Relaxed structures from a DFT study of CH3CHCH2 adsorbed on Si-terminated CoSi2(111)

They can include metastable forms and reference structures, such as a clean host or a free molecule. Learned potentials proposed many of the starting structures, and made any amorphous part.

A slab (C3Co36H6Si72), relaxed in rev-vdW-DF2 with the first 54 atoms held:
117
Lattice="11.3475 0 0 -5.6737 9.8272 0 0 0 27.5" pbc="T T F"
Si 0 2.184 6
Si 3.783 2.184 6
Si 7.565 2.184 6
Si -1.891 5.46 6
Si 1.891 5.46 6
Si 5.674 5.46 6
Si -3.782 8.735 6
Si 0 8.735 6
Si 3.783 8.735 6
Co 1.891 1.092 6.772
Co 5.674 1.092 6.772
Co 9.456 1.092 6.772
Co 0 4.368 6.772
Co 3.783 4.368 6.772
Co 7.565 4.368 6.772
Co -1.891 7.643 6.772
Co 1.891 7.643 6.772
Co 5.674 7.643 6.772
Si 0 0 7.544
Si 3.783 0 7.544
Si 7.565 0 7.544
Si -1.891 3.276 7.544
Si 1.891 3.276 7.544
Si 5.674 3.276 7.544
Si -3.783 6.552 7.544
Si 0 6.552 7.544
Si 3.783 6.552 7.544
Si 1.891 1.092 9.088
Si 5.674 1.092 9.088
Si 9.456 1.092 9.088
Si 0 4.368 9.088
Si 3.783 4.368 9.088
Si 7.565 4.368 9.088
Si -1.891 7.643 9.088
Si 1.891 7.643 9.088
Si 5.674 7.643 9.088
Co 0 0 9.861
Co 3.783 0 9.861
Co 7.565 0 9.861
Co -1.891 3.276 9.861
Co 1.891 3.276 9.861
Co 5.674 3.276 9.861
Co -3.783 6.552 9.861
Co 0 6.552 9.861
Co 3.783 6.552 9.861
Si 0 2.184 10.633
Si 3.783 2.184 10.633
Si 7.565 2.184 10.633
Si -1.891 5.46 10.633
Si 1.891 5.46 10.633
Si 5.674 5.46 10.633
Si -3.782 8.735 10.633
Si 0 8.735 10.633
Si 3.783 8.735 10.633
Si -1.864 3.261 12.179
Si 1.92 3.258 12.189
Si 5.709 3.26 12.194
Si -3.755 6.528 12.19
Si 0.023 6.529 12.194
Si 3.816 6.529 12.191
Si -5.647 9.81 12.19
Si -1.86 9.81 12.189
Si 1.927 9.82 12.196
Co 0.026 2.168 12.939
Co 3.81 2.168 12.938
Co 1.92 5.444 12.933
Co 5.701 5.442 12.941
Co -3.757 8.716 12.935
Co 0.033 8.723 12.936
Co 3.813 8.712 12.932
Co 7.597 2.178 12.96
Co -1.874 5.44 12.957
Si 1.914 1.078 13.699
Si 5.701 1.082 13.712
Si 9.482 1.078 13.696
Si 0.021 4.353 13.691
Si 3.804 4.354 13.709
Si -1.867 7.631 13.694
Si 1.916 7.631 13.708
Si 5.7 7.629 13.718
Si 7.58 4.356 13.75
Si 3.799 2.168 15.246
Si 1.913 5.448 15.245
Si 5.677 5.459 15.244
Si 3.82 8.713 15.245
Si -3.762 8.752 15.236
Si 0.037 2.162 15.255
Si 7.602 2.217 15.286
Si -1.886 5.427 15.272
Si 0.027 8.721 15.252
Co 1.919 1.085 16.009
Co 5.709 1.075 16.016
Co 9.485 1.076 15.984
Co 0.016 4.354 15.982
Co 3.797 4.368 16.018
Co -1.88 7.636 15.987
Co 1.92 7.631 16.012
Co 5.715 7.623 16.035
Co 7.525 4.398 16.105
Si 5.623 3.233 16.648
Si 0.018 6.545 16.649
Si -1.843 3.235 16.735
Si 1.901 3.277 16.684
Si -3.748 6.562 16.678
Si 3.796 6.554 16.699
Si -5.662 9.818 16.684
Si -1.866 9.817 16.68
Si 1.921 9.807 16.666
C 7.846 4.971 18.19
C 8.711 3.713 18.445
H 8.03 2.865 18.641
H -2.915 5.832 18.581
H 6.896 4.956 18.746
H -0.913 4.666 19.383
C -1.641 3.868 19.594
H -1.079 2.934 19.754
H -2.167 4.12 20.531

A slab (C3Co36H6Si72), relaxed in rev-vdW-DF2 with the first 54 atoms held:
117
Lattice="11.3475 0 0 -5.6737 9.8272 0 0 0 27.5" pbc="T T F"
Si 0 2.184 6
Si 3.783 2.184 6
Si 7.565 2.184 6
Si -1.891 5.46 6
Si 1.891 5.46 6
Si 5.674 5.46 6
Si -3.782 8.735 6
Si 0 8.735 6
Si 3.783 8.735 6
Co 1.891 1.092 6.772
Co 5.674 1.092 6.772
Co 9.456 1.092 6.772
Co 0 4.368 6.772
Co 3.783 4.368 6.772
Co 7.565 4.368 6.772
Co -1.891 7.643 6.772
Co 1.891 7.643 6.772
Co 5.674 7.643 6.772
Si 0 0 7.544
Si 3.783 0 7.544
Si 7.565 0 7.544
Si -1.891 3.276 7.544
Si 1.891 3.276 7.544
Si 5.674 3.276 7.544
Si -3.783 6.552 7.544
Si 0 6.552 7.544
Si 3.783 6.552 7.544
Si 1.891 1.092 9.088
Si 5.674 1.092 9.088
Si 9.456 1.092 9.088
Si 0 4.368 9.088
Si 3.783 4.368 9.088
Si 7.565 4.368 9.088
Si -1.891 7.643 9.088
Si 1.891 7.643 9.088
Si 5.674 7.643 9.088
Co 0 0 9.861
Co 3.783 0 9.861
Co 7.565 0 9.861
Co -1.891 3.276 9.861
Co 1.891 3.276 9.861
Co 5.674 3.276 9.861
Co -3.783 6.552 9.861
Co 0 6.552 9.861
Co 3.783 6.552 9.861
Si 0 2.184 10.633
Si 3.783 2.184 10.633
Si 7.565 2.184 10.633
Si -1.891 5.46 10.633
Si 1.891 5.46 10.633
Si 5.674 5.46 10.633
Si -3.782 8.735 10.633
Si 0 8.735 10.633
Si 3.783 8.735 10.633
Si -1.845 3.249 12.198
Si 5.674 3.248 12.197
Si 1.913 3.26 12.187
Si 0.023 6.535 12.185
Si 3.808 6.534 12.185
Si -3.759 6.56 12.195
Si -5.647 9.815 12.186
Si -1.87 9.813 12.185
Si 1.916 9.818 12.184
Co 7.589 2.176 12.922
Co -1.87 5.443 12.926
Co 1.914 5.445 12.929
Co 5.697 5.441 12.929
Co 0.024 8.723 12.921
Co 3.805 8.722 12.921
Co 0.054 2.154 12.978
Co 3.769 2.153 12.972
Co -3.762 8.755 12.979
Si 5.69 1.081 13.695
Si 9.473 1.08 13.7
Si 0.018 4.358 13.706
Si 3.799 4.357 13.71
Si 7.583 4.357 13.706
Si -1.87 7.633 13.692
Si 1.91 7.631 13.691
Si 5.688 7.631 13.696
Si 1.907 1.079 13.832
Si 7.577 2.178 15.234
Si -1.878 5.459 15.242
Si 1.905 5.467 15.234
Si 5.683 5.456 15.246
Si 0.053 8.708 15.216
Si 3.759 8.711 15.216
Si 0.038 2.162 15.293
Si 3.771 2.165 15.283
Si -3.775 8.738 15.295
Co 5.681 1.082 15.986
Co 9.469 1.08 15.995
Co 0.001 4.356 16.006
Co 3.801 4.351 16.015
Co 7.573 4.365 16.012
Co 1.904 7.628 16.004
Co 5.673 7.646 15.991
Co -1.875 7.652 15.985
Co 1.893 1.066 16.4
Si 5.697 3.265 16.682
Si 9.443 3.27 16.673
Si 1.898 3.384 16.672
Si -3.775 6.549 16.67
Si 0 6.548 16.69
Si 3.792 6.542 16.695
Si -1.792 9.792 16.653
Si 1.894 9.823 16.689
Si 5.591 9.786 16.667
C 2.732 0.684 18.282
C 1.239 0.648 18.369
H 3.207 1.588 18.685
H -4.75 9.459 18.673
H -2.506 9.609 18.754
H -0.484 1.863 18.943
C 0.565 1.697 19.232
H 1.084 2.666 19.168
H 0.576 1.368 20.285

A slab (C3Co36H6Si72), relaxed in rev-vdW-DF2 with the first 54 atoms held:
117
Lattice="11.3475 0 0 -5.6737 9.8272 0 0 0 27.5" pbc="T T F"
Si 0 2.184 6
Si 3.783 2.184 6
Si 7.565 2.184 6
Si -1.891 5.46 6
Si 1.891 5.46 6
Si 5.674 5.46 6
Si -3.782 8.735 6
Si 0 8.735 6
Si 3.783 8.735 6
Co 1.891 1.092 6.772
Co 5.674 1.092 6.772
Co 9.456 1.092 6.772
Co 0 4.368 6.772
Co 3.783 4.368 6.772
Co 7.565 4.368 6.772
Co -1.891 7.643 6.772
Co 1.891 7.643 6.772
Co 5.674 7.643 6.772
Si 0 0 7.544
Si 3.783 0 7.544
Si 7.565 0 7.544
Si -1.891 3.276 7.544
Si 1.891 3.276 7.544
Si 5.674 3.276 7.544
Si -3.783 6.552 7.544
Si 0 6.552 7.544
Si 3.783 6.552 7.544
Si 1.891 1.092 9.088
Si 5.674 1.092 9.088
Si 9.456 1.092 9.088
Si 0 4.368 9.088
Si 3.783 4.368 9.088
Si 7.565 4.368 9.088
Si -1.891 7.643 9.088
Si 1.891 7.643 9.088
Si 5.674 7.643 9.088
Co 0 0 9.861
Co 3.783 0 9.861
Co 7.565 0 9.861
Co -1.891 3.276 9.861
Co 1.891 3.276 9.861
Co 5.674 3.276 9.861
Co -3.783 6.552 9.861
Co 0 6.552 9.861
Co 3.783 6.552 9.861
Si 0 2.184 10.633
Si 3.783 2.184 10.633
Si 7.565 2.184 10.633
Si -1.891 5.46 10.633
Si 1.891 5.46 10.633
Si 5.674 5.46 10.633
Si -3.782 8.735 10.633
Si 0 8.735 10.633
Si 3.783 8.735 10.633
Si -1.866 3.255 12.18
Si 1.909 3.257 12.196
Si 5.71 3.253 12.194
Si -3.75 6.533 12.188
Si 0.032 6.532 12.189
Si 3.815 6.54 12.191
Si -5.647 9.814 12.195
Si -1.861 9.808 12.19
Si 1.926 9.811 12.191
Co 3.805 2.168 12.935
Co -1.863 5.443 12.941
Co 1.924 5.449 12.932
Co 5.702 5.444 12.931
Co -3.755 8.72 12.936
Co 0.031 8.717 12.935
Co 3.811 8.723 12.94
Co 0.014 2.167 12.959
Co 7.598 2.161 12.959
Si 1.907 1.083 13.71
Si 5.694 1.079 13.696
Si 0.023 4.357 13.698
Si 3.804 4.356 13.706
Si 7.59 4.354 13.693
Si -1.87 7.632 13.702
Si 1.915 7.633 13.718
Si 5.697 7.629 13.707
Si 9.48 1.073 13.751
Si 5.696 5.445 15.246
Si 1.914 5.464 15.245
Si -3.756 8.718 15.245
Si -0.004 8.706 15.238
Si 3.802 8.7 15.243
Si -0.026 2.161 15.285
Si 3.803 2.172 15.251
Si 7.609 2.167 15.273
Si -1.87 5.465 15.258
Co 1.907 1.096 16.013
Co 5.693 1.069 15.989
Co 0.02 4.365 15.986
Co 3.8 4.361 16.009
Co 7.59 4.352 15.982
Co -1.881 7.636 16.013
Co 5.685 7.619 16.015
Co 1.907 7.653 16.034
Co 9.468 1.008 16.106
Si -5.597 9.775 16.645
Si 3.792 0 16.683
Si -1.864 3.311 16.738
Si 1.909 3.285 16.665
Si 5.686 3.267 16.656
Si 0.016 6.539 16.687
Si 3.787 6.533 16.694
Si 7.574 6.532 16.685
Si 1.882 9.82 16.68
C 8.805 0.994 18.191
C 9.465 2.372 18.442
H 7.768 1.074 18.587
H -0.808 2.206 18.636
H 9.294 0.179 18.746
H 7.779 3.388 19.382
C 8.835 3.159 19.592
H -1.985 4.113 19.747
H 8.883 2.579 20.529

A slab (C3Co36H6Si72), relaxed in rev-vdW-DF2 with the first 54 atoms held:
117
Lattice="11.3475 0 0 -5.6737 9.8272 0 0 0 27.5" pbc="T T F"
Si 0 2.184 6
Si 3.783 2.184 6
Si 7.565 2.184 6
Si -1.891 5.46 6
Si 1.891 5.46 6
Si 5.674 5.46 6
Si -3.782 8.735 6
Si 0 8.735 6
Si 3.783 8.735 6
Co 1.891 1.092 6.772
Co 5.674 1.092 6.772
Co 9.456 1.092 6.772
Co 0 4.368 6.772
Co 3.783 4.368 6.772
Co 7.565 4.368 6.772
Co -1.891 7.643 6.772
Co 1.891 7.643 6.772
Co 5.674 7.643 6.772
Si 0 0 7.544
Si 3.783 0 7.544
Si 7.565 0 7.544
Si -1.891 3.276 7.544
Si 1.891 3.276 7.544
Si 5.674 3.276 7.544
Si -3.783 6.552 7.544
Si 0 6.552 7.544
Si 3.783 6.552 7.544
Si 1.891 1.092 9.088
Si 5.674 1.092 9.088
Si 9.456 1.092 9.088
Si 0 4.368 9.088
Si 3.783 4.368 9.088
Si 7.565 4.368 9.088
Si -1.891 7.643 9.088
Si 1.891 7.643 9.088
Si 5.674 7.643 9.088
Co 0 0 9.861
Co 3.783 0 9.861
Co 7.565 0 9.861
Co -1.891 3.276 9.861
Co 1.891 3.276 9.861
Co 5.674 3.276 9.861
Co -3.783 6.552 9.861
Co 0 6.552 9.861
Co 3.783 6.552 9.861
Si 0 2.184 10.633
Si 3.783 2.184 10.633
Si 7.565 2.184 10.633
Si -1.891 5.46 10.633
Si 1.891 5.46 10.633
Si 5.674 5.46 10.633
Si -3.782 8.735 10.633
Si 0 8.735 10.633
Si 3.783 8.735 10.633
Si -1.852 3.253 12.193
Si 1.922 3.254 12.191
Si 5.699 3.256 12.191
Si -3.757 6.546 12.197
Si 0.032 6.533 12.19
Si 3.815 6.533 12.19
Si -5.642 9.814 12.18
Si -1.866 9.811 12.195
Si 1.925 9.808 12.187
Co 3.806 2.166 12.941
Co 7.591 2.169 12.93
Co -1.866 5.444 12.933
Co 1.921 5.44 12.935
Co 5.699 5.439 12.934
Co 0.029 8.719 12.933
Co 3.812 8.716 12.941
Co 0.038 2.164 12.959
Co -3.761 8.732 12.963
Si 5.697 1.079 13.704
Si 9.48 1.076 13.686
Si 0.022 4.354 13.699
Si 3.803 4.354 13.719
Si 7.585 4.356 13.705
Si -1.873 7.631 13.703
Si 1.914 7.629 13.701
Si 5.696 7.631 13.706
Si 1.92 1.081 13.755
Si 3.823 2.186 15.243
Si 7.583 2.173 15.244
Si -1.868 5.44 15.249
Si 5.681 5.445 15.248
Si 1.915 5.475 15.238
Si 0.034 8.717 15.24
Si 0.036 2.15 15.273
Si 3.793 8.714 15.258
Si -3.77 8.769 15.294
Co 5.697 1.092 16.011
Co 9.474 1.078 15.968
Co 0.031 4.355 15.994
Co 3.783 4.35 16.035
Co 7.577 4.356 16.008
Co -1.878 7.619 16.002
Co 1.907 7.635 16.012
Co 5.692 7.637 16.001
Co 1.973 1.122 16.116
Si -1.804 9.774 16.634
Si 7.584 0 16.681
Si -1.879 3.269 16.655
Si 1.893 3.289 16.685
Si 5.691 3.279 16.694
Si 0.01 6.538 16.681
Si 3.805 6.545 16.691
Si 7.571 6.531 16.663
Si 5.656 9.798 16.751
C 1.687 1.708 18.193
C 0.625 0.613 18.485
H 2.653 1.502 18.674
H 1.325 2.65 18.665
H -3.629 8.829 18.888
H -0.258 1.065 18.965
C -4.488 9.328 19.367
H 6.098 8.559 19.566
H -4.145 9.737 20.333

A slab (C3Co36H6Si72), relaxed in rev-vdW-DF2 with the first 54 atoms held:
117
Lattice="11.3475 0 0 -5.6737 9.8272 0 0 0 27.5" pbc="T T F"
Si 0 2.184 6
Si 3.783 2.184 6
Si 7.565 2.184 6
Si -1.891 5.46 6
Si 1.891 5.46 6
Si 5.674 5.46 6
Si -3.782 8.735 6
Si 0 8.735 6
Si 3.783 8.735 6
Co 1.891 1.092 6.772
Co 5.674 1.092 6.772
Co 9.456 1.092 6.772
Co 0 4.368 6.772
Co 3.783 4.368 6.772
Co 7.565 4.368 6.772
Co -1.891 7.643 6.772
Co 1.891 7.643 6.772
Co 5.674 7.643 6.772
Si 0 0 7.544
Si 3.783 0 7.544
Si 7.565 0 7.544
Si -1.891 3.276 7.544
Si 1.891 3.276 7.544
Si 5.674 3.276 7.544
Si -3.783 6.552 7.544
Si 0 6.552 7.544
Si 3.783 6.552 7.544
Si 1.891 1.092 9.088
Si 5.674 1.092 9.088
Si 9.456 1.092 9.088
Si 0 4.368 9.088
Si 3.783 4.368 9.088
Si 7.565 4.368 9.088
Si -1.891 7.643 9.088
Si 1.891 7.643 9.088
Si 5.674 7.643 9.088
Co 0 0 9.861
Co 3.783 0 9.861
Co 7.565 0 9.861
Co -1.891 3.276 9.861
Co 1.891 3.276 9.861
Co 5.674 3.276 9.861
Co -3.783 6.552 9.861
Co 0 6.552 9.861
Co 3.783 6.552 9.861
Si 0 2.184 10.633
Si 3.783 2.184 10.633
Si 7.565 2.184 10.633
Si -1.891 5.46 10.633
Si 1.891 5.46 10.633
Si 5.674 5.46 10.633
Si -3.782 8.735 10.633
Si 0 8.735 10.633
Si 3.783 8.735 10.633
Si -1.861 3.263 12.18
Si 1.918 3.264 12.19
Si 5.705 3.261 12.189
Si -3.746 6.526 12.197
Si 0.027 6.529 12.196
Si 3.808 6.53 12.19
Si -5.644 9.822 12.193
Si -1.863 9.812 12.189
Si 1.922 9.812 12.187
Co 3.807 2.174 12.932
Co 7.592 2.17 12.94
Co 1.915 5.443 12.942
Co 5.696 5.443 12.934
Co -3.756 8.718 12.934
Co 0.027 8.722 12.934
Co 3.811 8.716 12.93
Co 0.027 2.184 12.957
Co -1.859 5.436 12.966
Si 1.911 1.081 13.696
Si 5.694 1.082 13.7
Si 9.478 1.081 13.684
Si 3.802 4.354 13.72
Si 7.586 4.352 13.705
Si -1.871 7.627 13.706
Si 1.913 7.632 13.706
Si 5.695 7.627 13.707
Si 0.026 4.362 13.756
Si 3.828 2.162 15.235
Si 5.685 5.436 15.25
Si 1.935 5.459 15.243
Si -3.767 8.727 15.248
Si 0.023 8.738 15.242
Si 3.805 8.719 15.243
Si 0.008 2.199 15.272
Si 7.571 2.167 15.257
Si -1.834 5.417 15.297
Co 1.912 1.092 15.992
Co 5.692 1.078 16.011
Co 9.472 1.079 15.966
Co 3.786 4.344 16.037
Co 7.589 4.352 15.999
Co -1.886 7.634 16.006
Co 1.922 7.632 16.014
Co 5.69 7.625 16.009
Co 0.088 4.393 16.12
Si 0.014 6.629 16.638
Si -5.66 9.814 16.648
Si 1.92 3.24 16.685
Si 5.692 3.274 16.691
Si 3.808 6.54 16.698
Si 7.566 6.542 16.67
Si -1.886 9.82 16.681
Si 1.915 9.82 16.682
Si 9.439 3.247 16.752
C 0.429 3.854 18.194
C -1.044 3.466 18.492
H 1.076 3.077 18.662
H 0.725 4.795 18.678
H -1.75 5.489 18.915
H -1.084 2.469 18.959
C -1.736 4.492 19.385
H 8.569 4.202 19.58
H -1.211 4.58 20.35
